Relaxed structures from a DFT study of the reaction SiHCl(g) + H* → SiH2Cl* (insertion in a surface bond) at a surface Si atom on H-covered 4H-SiC(11-20)

They can include metastable forms and reference structures, such as a clean host or a free molecule. Learned potentials proposed many of the starting structures, and made any amorphous part.

A slab (C40ClH33Si41), relaxed in r2SCAN+rVV10 with the first 32 atoms held:
115
Lattice="10.6518 0 0 0 10.0684 0 0 0 22.5" pbc="T T F"
H 0.185 2.021 6
H 5.511 2.021 6
H 3.736 4.538 6
H 9.062 4.538 6
H 1.59 7.055 6
H 6.916 7.055 6
H 3.365 9.572 6
H 8.691 9.572 6
H 3.172 2.25 6.335
H 8.498 2.25 6.335
H 1.397 4.767 6.335
H 6.723 4.767 6.335
H 3.929 7.284 6.335
H 9.255 7.284 6.335
H 0.379 9.801 6.335
H 5.704 9.801 6.335
Si 2.663 0 7.217
Si 7.989 0 7.217
C 2.663 1.89 7.217
C 7.989 1.89 7.217
Si 0.888 2.517 7.217
Si 6.213 2.517 7.217
C 0.888 4.407 7.217
C 6.213 4.407 7.217
Si 4.438 5.034 7.217
Si 9.764 5.034 7.217
C 4.438 6.924 7.217
C 9.764 6.924 7.217
Si 0.888 7.551 7.217
Si 6.213 7.551 7.217
C 0.888 9.441 7.217
C 6.213 9.441 7.217
Si 5.317 0.004 8.739
Si 10.643 0.004 8.739
C -0.001 1.895 8.743
C 5.325 1.895 8.743
Si 3.555 2.519 8.739
Si 8.881 2.521 8.74
C 3.554 4.401 8.744
C 8.882 4.402 8.745
Si 1.783 5.039 8.739
Si 7.112 5.038 8.737
C 1.776 6.929 8.743
C 7.102 6.929 8.743
Si 3.546 7.556 8.739
Si 8.873 7.556 8.739
C 3.546 9.436 8.745
C 8.872 9.437 8.745
Si 2.657 0.002 10.28
Si 7.984 0.003 10.28
C 2.664 1.895 10.275
C 7.99 1.895 10.276
Si 0.89 2.519 10.281
Si 6.217 2.518 10.278
C 0.893 4.406 10.276
C 6.219 4.406 10.272
Si 4.447 5.039 10.269
Si 9.77 5.037 10.279
C 4.437 6.929 10.276
C 9.763 6.929 10.275
Si 0.884 7.555 10.278
Si 6.211 7.555 10.278
C 0.882 9.441 10.275
C 6.209 9.441 10.275
Si 5.319 0.002 11.812
Si 10.644 0.005 11.813
C 5.324 1.892 11.814
C 10.649 1.894 11.816
Si 3.556 2.515 11.812
Si 8.881 2.522 11.813
C 3.551 4.402 11.811
C 8.881 4.404 11.817
Si 1.778 5.041 11.813
Si 7.115 5.04 11.803
C 1.777 6.928 11.814
C 7.104 6.927 11.813
Si 3.542 7.561 11.81
Si 8.873 7.559 11.812
C 3.548 9.439 11.817
C 8.874 9.44 11.817
Si 2.655 0.013 13.344
Si 7.983 0.015 13.344
C 2.645 1.885 13.319
C 7.97 1.888 13.322
Si 0.894 2.523 13.343
Si 6.218 2.52 13.34
C 0.867 4.389 13.317
C 6.195 4.385 13.309
Si 9.769 5.05 13.346
Si 4.482 5.068 13.277
C 4.456 6.92 13.324
C 9.78 6.922 13.319
Si 0.88 7.561 13.34
Si 6.218 7.561 13.344
C 0.909 9.423 13.313
C 6.236 9.422 13.315
H 3.139 2.243 14.231
H 8.474 2.258 14.223
H 1.368 4.742 14.229
H 6.695 4.744 14.218
H 3.952 7.268 14.233
H 9.275 7.291 14.22
H 0.398 9.768 14.222
H 5.724 9.767 14.223
H 3.747 4.443 14.523
H 0.202 2.055 14.578
H 5.517 2.062 14.574
H 9.08 4.582 14.582
H 1.573 7.092 14.573
H 6.908 7.086 14.575
H 3.344 9.613 14.58
H 8.671 9.617 14.581
H 3.049 5.861 16.104
Si 3.533 4.422 16.254
Cl 5.543 4.916 16.736

A slab (C40ClH33Si41), relaxed in r2SCAN+rVV10 with the first 32 atoms held:
115
Lattice="10.6518 0 0 0 10.0684 0 0 0 22.5" pbc="T T F"
H 0.185 2.021 6
H 5.511 2.021 6
H 3.736 4.538 6
H 9.062 4.538 6
H 1.59 7.055 6
H 6.916 7.055 6
H 3.365 9.572 6
H 8.691 9.572 6
H 3.172 2.25 6.335
H 8.498 2.25 6.335
H 1.397 4.767 6.335
H 6.723 4.767 6.335
H 3.929 7.284 6.335
H 9.255 7.284 6.335
H 0.379 9.801 6.335
H 5.704 9.801 6.335
Si 2.663 0 7.217
Si 7.989 0 7.217
C 2.663 1.89 7.217
C 7.989 1.89 7.217
Si 0.888 2.517 7.217
Si 6.213 2.517 7.217
C 0.888 4.407 7.217
C 6.213 4.407 7.217
Si 4.438 5.034 7.217
Si 9.764 5.034 7.217
C 4.438 6.924 7.217
C 9.764 6.924 7.217
Si 0.888 7.551 7.217
Si 6.213 7.551 7.217
C 0.888 9.441 7.217
C 6.213 9.441 7.217
Si 5.317 0.003 8.739
Si 10.643 0.004 8.739
C 0 1.895 8.743
C 5.325 1.894 8.742
Si 3.555 2.519 8.74
Si 8.881 2.52 8.739
C 3.554 4.401 8.745
C 8.881 4.402 8.745
Si 1.783 5.039 8.739
Si 7.112 5.038 8.737
C 1.776 6.929 8.743
C 7.102 6.929 8.743
Si 3.545 7.556 8.738
Si 8.872 7.556 8.739
C 3.546 9.437 8.745
C 8.872 9.436 8.745
Si 2.657 0.003 10.28
Si 7.984 0.002 10.279
C 2.664 1.896 10.276
C 7.991 1.895 10.275
Si 0.89 2.519 10.28
Si 6.217 2.517 10.276
C 0.893 4.407 10.276
C 6.218 4.406 10.273
Si 4.446 5.039 10.271
Si 9.769 5.037 10.279
C 4.437 6.93 10.275
C 9.762 6.929 10.275
Si 0.884 7.555 10.278
Si 6.211 7.554 10.278
C 0.883 9.441 10.274
C 6.209 9.439 10.274
Si 5.319 0.002 11.811
Si 10.645 0.004 11.813
C -0.001 1.893 11.816
C 5.325 1.89 11.809
Si 3.557 2.516 11.814
Si 8.883 2.522 11.812
C 3.552 4.403 11.816
C 8.878 4.404 11.816
Si 1.777 5.041 11.814
Si 7.113 5.036 11.807
C 1.776 6.928 11.813
C 7.102 6.924 11.816
Si 3.54 7.562 11.807
Si 8.872 7.558 11.812
C 3.548 9.44 11.818
C 8.874 9.439 11.816
Si 2.656 0.016 13.346
Si 7.985 0.014 13.342
C 2.649 1.89 13.324
C 7.974 1.886 13.318
Si 0.894 2.527 13.343
Si 6.218 2.508 13.337
C 0.861 4.39 13.315
C 6.191 4.376 13.319
Si 9.768 5.05 13.343
Si 4.482 5.07 13.286
C 4.454 6.923 13.321
C 9.78 6.922 13.319
Si 0.882 7.561 13.34
Si 6.215 7.562 13.342
C 0.911 9.424 13.314
C 6.237 9.422 13.314
H 3.153 2.244 14.233
H 8.474 2.256 14.22
H 1.355 4.743 14.232
H 6.696 4.731 14.226
H 3.946 7.283 14.226
H 9.276 7.291 14.22
H 0.399 9.769 14.222
H 5.725 9.768 14.222
H 3.582 4.602 14.501
H 5.526 2.028 14.56
H 0.203 2.056 14.578
H 9.078 4.583 14.579
H 1.576 7.088 14.571
H 6.898 7.084 14.578
H 3.346 9.615 14.581
H 8.671 9.615 14.58
H 4.998 5.524 15.969
Si 3.558 5.049 16.173
Cl 4.023 3.09 16.843
